Relaxed structures: Pt(001) on TiO2(110) (brookite structure)

The metal film is strained to fit the substrate, and the learned potential PET-MAD placed it. DFT then relaxed the substrate's upper half and the film's two nearest planes, with the rest of the film rigid.

The strained film alone (32 Pt atoms), relaxed in r2SCAN+rVV10:
32
Lattice="0 5.4434 0 -10.5028 0 0 0 0 26.9791" pbc="T T F"
Pt -7.654 2.162 14.991
Pt -7.675 4.883 14.991
Pt -10.098 0.815 15.261
Pt -5.222 0.819 15.263
Pt -2.416 0.825 15.28
Pt -10.112 3.537 15.265
Pt -5.235 3.54 15.261
Pt -2.422 3.547 15.278
Pt -3.738 2.18 17.285
Pt -1.091 2.182 17.28
Pt -3.74 4.901 17.284
Pt -1.094 4.904 17.281
Pt -8.971 2.176 17.365
Pt -6.362 2.183 17.366
Pt -8.973 4.897 17.365
Pt -6.365 4.906 17.364
Pt -10.292 0.818 19.39
Pt -7.666 0.818 19.39
Pt -5.04 0.818 19.39
Pt -2.415 0.818 19.39
Pt -10.292 3.539 19.39
Pt -7.666 3.539 19.39
Pt -5.04 3.539 19.39
Pt -2.415 3.539 19.39
Pt -8.979 2.178 21.353
Pt -6.353 2.178 21.353
Pt -3.728 2.178 21.353
Pt -1.102 2.178 21.353
Pt -8.979 4.9 21.353
Pt -6.353 4.9 21.353
Pt -3.728 4.9 21.353
Pt -1.102 4.9 21.353

The substrate's slab alone (32 O and 16 Ti atoms), relaxed in r2SCAN+rVV10:
48
Lattice="0 5.4434 0 -10.5028 0 0 0 0 26.9791" pbc="T T F"
O -6.05 1.974 5.5
O -0.985 3.722 5.784
O -8.752 4.314 5.97
O -8.629 1.864 6.11
O -3.241 5.202 6.058
Ti -4.798 0.796 6.253
Ti -7.122 3.183 6.277
O -0.433 0.993 6.458
O -3.63 2.246 6.528
O -6.075 4.71 6.454
Ti -10.172 2.935 6.616
Ti -1.69 5.083 6.922
Ti -9.16 0.308 7.065
O -10.273 4.433 7.96
O -5.045 0.899 8.089
O -7.306 3.223 8.161
Ti -3.477 2.324 8.275
O -7.833 0.509 8.415
O -1.94 3.429 8.383
O -9.879 2.006 8.496
O -2.271 0.665 8.569
Ti -6.151 4.905 8.569
O -4.761 3.627 8.73
Ti -8.133 2.206 9.537
Ti -0.387 3.237 9.452
O -3.758 1.819 10.261
Ti -2.367 0.541 10.422
O -6.245 4.783 10.422
O -9.143 3.439 10.493
O -6.58 2.021 10.607
O -0.686 4.938 10.575
Ti -5.041 3.123 10.715
O -1.213 2.224 10.83
O -3.473 4.547 10.902
O -8.748 1.013 11.029
Ti -9.863 5.139 11.924
Ti -6.827 0.365 12.069
Ti -8.847 2.514 12.373
O -2.442 0.736 12.536
O -4.887 3.2 12.464
O -8.085 4.453 12.53
Ti -1.395 2.263 12.715
Ti -3.719 4.649 12.739
O -5.277 0.244 12.934
O -10.391 3.583 12.879
O -10.268 1.133 13.019
O -7.532 1.724 13.206
O -2.467 3.471 13.494

The strained film alone (32 Pt atoms), relaxed in r2SCAN+rVV10:
32
Lattice="0 5.4434 0 -10.5028 0 0 0 0 26.9791" pbc="T T F"
Pt -8.987 1.344 15.15
Pt -6.361 1.344 15.15
Pt -3.735 1.344 15.15
Pt -1.11 1.344 15.15
Pt -8.987 4.066 15.15
Pt -6.361 4.066 15.15
Pt -3.735 4.066 15.15
Pt -1.11 4.066 15.15
Pt -10.3 2.706 17.182
Pt -7.674 2.706 17.182
Pt -5.049 2.706 17.182
Pt -2.423 2.706 17.182
Pt -10.3 5.427 17.182
Pt -7.674 5.427 17.182
Pt -5.049 5.427 17.182
Pt -2.423 5.427 17.182
Pt -8.989 1.346 19.242
Pt -6.363 1.346 19.242
Pt -3.737 1.346 19.242
Pt -1.111 1.346 19.242
Pt -8.989 4.067 19.242
Pt -6.363 4.067 19.242
Pt -3.737 4.067 19.242
Pt -1.111 4.067 19.242
Pt -10.302 2.707 21.205
Pt -7.676 2.707 21.205
Pt -5.05 2.707 21.205
Pt -2.424 2.707 21.205
Pt -10.302 5.428 21.205
Pt -7.676 5.428 21.205
Pt -5.05 5.428 21.205
Pt -2.424 5.428 21.205
